Relaxed structures from a DFT study of these cases:
- Ru (P63/mmc)
- pseudomorphic Ru on fcc Co(110)

They can include metastable forms and reference structures, such as a clean host or a free molecule. Learned potentials proposed many of the starting structures, and made any amorphous part.

Whole layers (Co11Ru, net moment 21.5 μB), relaxed in r2SCAN+rVV10 with the first 3 atoms held:
12
Lattice="2.4772 0 0 0 3.5033 0 0 0 34.4" pbc="T T F"
Co 0 0 2
Co 1.239 1.752 3.239
Co 0 0 4.477
Co 1.239 1.752 5.707
Co 0 0 6.953
Co 1.239 1.752 8.194
Co 0 0 9.424
Co 1.239 1.752 10.662
Co 0 0 11.911
Co 1.239 1.752 13.147
Co 0 0 14.38
Ru 1.239 1.752 15.693

Whole layers (Co11Ru, net moment 18.2 μB), relaxed in PBEsol with the first 3 atoms held:
12
Lattice="2.4512 0 0 0 3.4666 0 0 0 34.0395" pbc="T T F"
Co 0 0 1.979
Co 1.226 1.733 3.205
Co 0 0 4.43
Co 1.226 1.733 5.654
Co 0 0 6.889
Co 1.226 1.733 8.115
Co 0 0 9.339
Co 1.226 1.733 10.56
Co 0 0 11.799
Co 1.226 1.733 13.018
Co 0 0 14.267
Ru 1.226 1.733 15.506

Whole layers (Co11Ru, net moment 18.4 μB), relaxed in rev-vdW-DF2 with the first 3 atoms held:
12
Lattice="2.473 0 0 0 3.4973 0 0 0 34.3412" pbc="T T F"
Co 0 0 1.997
Co 1.236 1.749 3.233
Co 0 0 4.47
Co 1.236 1.749 5.705
Co 0 0 6.951
Co 1.236 1.749 8.188
Co 0 0 9.422
Co 1.236 1.749 10.655
Co 0 0 11.905
Co 1.236 1.749 13.134
Co 0 0 14.393
Ru 1.236 1.749 15.65

Whole layers (Co11Ru, net moment 19.4 μB), relaxed in RPBE with the first 3 atoms held:
12
Lattice="2.5149 0 0 0 3.5566 0 0 0 34.9232" pbc="T T F"
Co 0 0 2.03
Co 1.257 1.778 3.288
Co 0 0 4.545
Co 1.257 1.778 5.797
Co 0 0 7.064
Co 1.257 1.778 8.321
Co 0 0 9.573
Co 1.257 1.778 10.825
Co 0 0 12.096
Co 1.257 1.778 13.345
Co 0 0 14.621
Ru 1.257 1.778 15.893

Whole layers (Co11Ru2, net moment 17.8 μB), relaxed in PBEsol with the first 3 atoms held:
13
Lattice="2.4512 0 0 0 3.4666 0 0 0 34.0395" pbc="T T F"
Co 0 0 1.979
Co 1.226 1.733 3.205
Co 0 0 4.43
Co 1.226 1.733 5.653
Co 0 0 6.886
Co 1.226 1.733 8.112
Co 0 0 9.334
Co 1.225 1.734 10.561
Co 0 0 11.786
Co 1.225 1.734 13.017
Co 0 0 14.214
Ru 1.226 1.734 15.572
Ru 0 0 16.879

Whole layers (Co11Ru2, net moment 18 μB), relaxed in rev-vdW-DF2 with the first 3 atoms held:
13
Lattice="2.473 0 0 0 3.4973 0 0 0 34.3412" pbc="T T F"
Co 0 0 1.997
Co 1.236 1.749 3.233
Co 0 0 4.47
Co 1.236 1.749 5.704
Co 0 0 6.947
Co 1.236 1.748 8.184
Co 0 0 9.417
Co 1.236 1.748 10.656
Co 0 0 11.891
Co 1.236 1.748 13.135
Co 0 0 14.337
Ru 1.236 1.749 15.717
Ru 0 0 17.028

Whole layers (Co11Ru2, net moment 19.1 μB), relaxed in RPBE with the first 3 atoms held:
13
Lattice="2.5149 0 0 0 3.5566 0 0 0 34.9232" pbc="T T F"
Co 0 0 2.03
Co 1.257 1.778 3.288
Co 0 0 4.545
Co 1.257 1.778 5.798
Co 0 0 7.063
Co 1.257 1.778 8.32
Co 0 0 9.572
Co 1.257 1.778 10.834
Co 0 0 12.084
Co 1.258 1.778 13.357
Co 0 0 14.573
Ru 1.257 1.778 15.99
Ru 0 0 17.267

Whole layers (Co11Ru2, net moment 21.2 μB), relaxed in r2SCAN+rVV10 with the first 3 atoms held:
13
Lattice="2.4772 0 0 0 3.5033 0 0 0 34.4" pbc="T T F"
Co 0 0 2
Co 1.239 1.752 3.239
Co 0 0 4.477
Co 1.239 1.752 5.71
Co 0 0 6.955
Co 1.239 1.752 8.195
Co 0 0 9.431
Co 1.239 1.752 10.674
Co 0 0 11.904
Co 1.239 1.752 13.168
Co 0 0 14.37
Ru 1.239 1.752 15.786
Ru 0 0 17.053

Whole layers (Co11Ru2, net moment 19.7 μB), relaxed in r2SCAN+rVV10 with the first 3 atoms held:
13
Lattice="2.4772 0 0 0 3.5033 0 0 0 34.4" pbc="T T F"
Co 0 0 2
Co 1.239 1.752 3.239
Co 0 0 4.477
Co 1.239 1.752 5.711
Co 0 0 6.957
Co 1.239 1.752 8.195
Co 0 0 9.428
Co 1.239 1.752 10.676
Co 0 0 11.913
Co 1.239 1.752 13.162
Co 0 0 14.328
Ru 1.239 1.752 15.811
Ru 1.239 0 17.394

Whole layers (Co11Ru2, net moment 21.2 μB), relaxed in r2SCAN+rVV10 with the first 3 atoms held:
13
Lattice="2.4772 0 0 0 3.5033 0 0 0 34.4" pbc="T T F"
Co 0 0 2
Co 1.239 1.752 3.239
Co 0 0 4.477
Co 1.239 1.752 5.71
Co 0 0 6.951
Co 1.239 1.752 8.194
Co 0 0 9.423
Co 1.239 1.752 10.68
Co 0 0 11.881
Co 1.239 1.752 13.199
Co 0 0 14.273
Ru 0 1.752 15.937
Ru 1.239 0 17.153

Whole layers (Co11Ru2, net moment 20.1 μB), relaxed in r2SCAN+rVV10 with the first 3 atoms held:
13
Lattice="2.4772 0 0 0 3.5033 0 0 0 34.4" pbc="T T F"
Co 0 0 2
Co 1.239 1.752 3.239
Co 0 0 4.477
Co 1.239 1.752 5.711
Co 0 0 6.949
Co 1.239 1.752 8.192
Co 0 0 9.425
Co 1.239 1.752 10.68
Co 0 0 11.878
Co 1.239 1.752 13.187
Co 0 0 14.281
Ru 0 1.752 16.048
Ru 0 0 17.561

Whole layers (Co11Ru3, net moment 17.1 μB), relaxed in PBEsol with the first 3 atoms held:
14
Lattice="2.4512 0 0 0 3.4666 0 0 0 34.0395" pbc="T T F"
Co 0 0 1.979
Co 1.226 1.733 3.205
Co 0 0 4.43
Co 1.226 1.733 5.654
Co 0 0 6.887
Co 1.226 1.733 8.113
Co 0 0 9.331
Co 1.226 1.733 10.559
Co 0 0 11.787
Co 1.226 1.733 13.018
Co 0 0 14.2
Ru 1.226 1.733 15.53
Ru 0.001 0 17.009
Ru 1.227 1.733 18.331

Whole layers (Co11Ru3, net moment 17.4 μB), relaxed in rev-vdW-DF2 with the first 3 atoms held:
14
Lattice="2.473 0 0 0 3.4973 0 0 0 34.3412" pbc="T T F"
Co 0 0 1.997
Co 1.236 1.749 3.233
Co 0 0 4.47
Co 1.236 1.749 5.705
Co 0 0 6.948
Co 1.236 1.749 8.185
Co 0 0 9.415
Co 1.236 1.749 10.654
Co 0 0 11.893
Co 1.236 1.749 13.136
Co 0 0 14.323
Ru 1.236 1.749 15.68
Ru 0 0 17.156
Ru 1.236 1.749 18.493

Whole layers (Co11Ru3, net moment 18.5 μB), relaxed in RPBE with the first 3 atoms held:
14
Lattice="2.5149 0 0 0 3.5566 0 0 0 34.9232" pbc="T T F"
Co 0 0 2.03
Co 1.257 1.778 3.288
Co 0 0 4.545
Co 1.257 1.778 5.799
Co 0 0 7.065
Co 1.257 1.778 8.322
Co 0 0 9.573
Co 1.257 1.778 10.835
Co 0 0 12.094
Co 1.257 1.778 13.355
Co 0 0 14.566
Ru 1.257 1.778 15.965
Ru 0 0 17.41
Ru 1.257 1.778 18.732

Whole layers (Co11Ru3, net moment 21 μB), relaxed in r2SCAN+rVV10 with the first 3 atoms held:
14
Lattice="2.4772 0 0 0 3.5033 0 0 0 34.4" pbc="T T F"
Co 0 0 2
Co 1.239 1.752 3.239
Co 0 0 4.477
Co 1.239 1.752 5.71
Co 0 0.001 6.955
Co 1.239 1.753 8.194
Co 0 0.002 9.429
Co 1.239 1.754 10.669
Co 0 0.002 11.911
Co 1.239 1.754 13.152
Co 0 0.003 14.363
Ru 1.239 1.755 15.757
Ru 0 0.003 17.198
Ru 1.239 1.755 18.511

Whole layers (Co11Ru3, net moment 20.7 μB), relaxed in r2SCAN+rVV10 with the first 3 atoms held:
14
Lattice="2.4772 0 0 0 3.5033 0 0 0 34.4" pbc="T T F"
Co 0 0 2
Co 1.239 1.752 3.239
Co 0 0 4.477
Co 1.239 1.752 5.708
Co 0 0 6.954
Co 1.239 1.752 8.195
Co 0 0 9.425
Co 1.239 1.752 10.664
Co 0 0 11.913
Co 1.239 1.752 13.155
Co 0 0 14.362
Ru 1.239 1.752 15.723
Ru 0 0 17.334
Ru 0 1.752 18.901

Whole layers (Co11Ru3, net moment 20.5 μB), relaxed in r2SCAN+rVV10 with the first 3 atoms held:
14
Lattice="2.4772 0 0 0 3.5033 0 0 0 34.4" pbc="T T F"
Co 0 0 2
Co 1.239 1.752 3.239
Co 0 0 4.477
Co 1.239 1.752 5.71
Co 0 0 6.956
Co 1.239 1.752 8.194
Co 0 0 9.427
Co 1.239 1.752 10.666
Co 0 0 11.918
Co 1.239 1.751 13.144
Co 0 0 14.367
Ru 1.239 1.751 15.742
Ru 1.239 0 17.625
Ru 0 1.751 18.872

Whole layers (Co11Ru3, net moment 20.9 μB), relaxed in r2SCAN+rVV10 with the first 3 atoms held:
14
Lattice="2.4772 0 0 0 3.5033 0 0 0 34.4" pbc="T T F"
Co 0 0 2
Co 1.239 1.752 3.239
Co 0 0 4.477
Co 1.239 1.752 5.71
Co 0 0 6.954
Co 1.239 1.752 8.193
Co 0 0 9.426
Co 1.239 1.752 10.667
Co 0 0 11.916
Co 1.239 1.751 13.145
Co 0 3.503 14.364
Ru 1.239 1.751 15.761
Ru 1.239 3.502 17.69
Ru 1.239 1.751 19.203

Whole layers (Co11Ru3, net moment 20.7 μB), relaxed in r2SCAN+rVV10 with the first 3 atoms held:
14
Lattice="2.4772 0 0 0 3.5033 0 0 0 34.4" pbc="T T F"
Co 0 0 2
Co 1.239 1.752 3.239
Co 0 0 4.477
Co 1.239 1.752 5.711
Co 0 0 6.952
Co 1.239 1.752 8.194
Co 0 0 9.422
Co 1.239 1.752 10.681
Co 0 0 11.885
Co 1.239 1.751 13.193
Co 0 0 14.276
Ru 0 1.751 15.919
Ru 1.239 3.503 17.301
Ru 0 1.751 18.623

Whole layers (Co11Ru3, net moment 19.9 μB), relaxed in r2SCAN+rVV10 with the first 3 atoms held:
14
Lattice="2.4772 0 0 0 3.5033 0 0 0 34.4" pbc="T T F"
Co 0 0 2
Co 1.239 1.752 3.239
Co 0 0 4.477
Co 1.239 1.752 5.709
Co 0 0 6.95
Co 1.239 1.752 8.193
Co 0 0.001 9.416
Co 1.239 1.752 10.675
Co 0 0.001 11.878
Co 1.239 1.753 13.196
Co 0 0.001 14.268
Ru 0 1.753 15.882
Ru 1.239 0.002 17.414
Ru 1.239 1.753 19.065

Whole layers (Co11Ru3, net moment 21.4 μB), relaxed in r2SCAN+rVV10 with the first 3 atoms held:
14
Lattice="2.4772 0 0 0 3.5033 0 0 0 34.4" pbc="T T F"
Co 0 0 2
Co 1.239 1.752 3.239
Co 0 0 4.477
Co 1.239 1.752 5.709
Co 0 0 6.947
Co 1.239 1.752 8.189
Co 0 0 9.417
Co 1.239 1.752 10.674
Co 0 0 11.875
Co 1.239 1.752 13.18
Co 0 0 14.28
Ru 0 1.752 15.939
Ru 0 0 17.81
Ru 1.239 1.752 19.052

Whole layers (Co11Ru3, net moment 21.1 μB), relaxed in r2SCAN+rVV10 with the first 3 atoms held:
14
Lattice="2.4772 0 0 0 3.5033 0 0 0 34.4" pbc="T T F"
Co 0 0 2
Co 1.239 1.752 3.239
Co 0 0 4.477
Co 1.239 1.752 5.711
Co 0 0 6.951
Co 1.239 1.752 8.193
Co 0 0.001 9.422
Co 1.239 1.753 10.679
Co 0 0.001 11.883
Co 1.239 1.753 13.189
Co 0 0.001 14.284
Ru 0 1.753 15.957
Ru 0 0.002 17.851
Ru 0 1.753 19.395

Whole layers (Co11Ru, net moment 20.9 μB), relaxed in r2SCAN+rVV10 with the first 3 atoms held:
12
Lattice="2.4772 0 0 0 3.5033 0 0 0 34.4" pbc="T T F"
Co 0 0 2
Co 1.239 1.752 3.239
Co 0 0 4.477
Co 1.239 1.752 5.708
Co 0 0 6.951
Co 1.239 1.752 8.188
Co 0 0 9.425
Co 1.239 1.752 10.66
Co 0 0 11.911
Co 1.239 1.752 13.111
Ru 0 0 14.558
Co 1.239 1.752 15.778

Whole layers (Co11Ru, net moment 17.7 μB), relaxed in PBEsol with the first 3 atoms held:
12
Lattice="2.4512 0 0 0 3.4666 0 0 0 34.0395" pbc="T T F"
Co 0 0 1.979
Co 1.226 1.733 3.205
Co 0 0 4.43
Co 1.226 1.733 5.656
Co 0 0 6.889
Co 1.226 1.733 8.115
Co 0 0 9.344
Co 1.226 1.733 10.561
Co 0 0 11.802
Co 1.226 1.733 12.998
Ru 0 0 14.397
Co 1.226 1.733 15.535

Whole layers (Co11Ru, net moment 18 μB), relaxed in rev-vdW-DF2 with the first 3 atoms held:
12
Lattice="2.473 0 0 0 3.4973 0 0 0 34.3412" pbc="T T F"
Co 0 0 1.997
Co 1.236 1.749 3.233
Co 0 0 4.47
Co 1.236 1.749 5.708
Co 0 0 6.951
Co 1.236 1.749 8.188
Co 0 0 9.429
Co 1.236 1.749 10.658
Co 0 0 11.91
Co 1.236 1.749 13.116
Ru 0 0 14.533
Co 1.236 1.749 15.686

Whole layers (Co11Ru, net moment 18.9 μB), relaxed in RPBE with the first 3 atoms held:
12
Lattice="2.5149 0 0 0 3.5566 0 0 0 34.9232" pbc="T T F"
Co 0 0 2.03
Co 1.257 1.778 3.288
Co 0 0 4.545
Co 1.257 1.778 5.799
Co 0 0 7.064
Co 1.257 1.778 8.32
Co 0 0 9.578
Co 1.257 1.778 10.826
Co 0 0 12.099
Co 1.257 1.778 13.325
Ru 0 0 14.761
Co 1.257 1.778 15.915
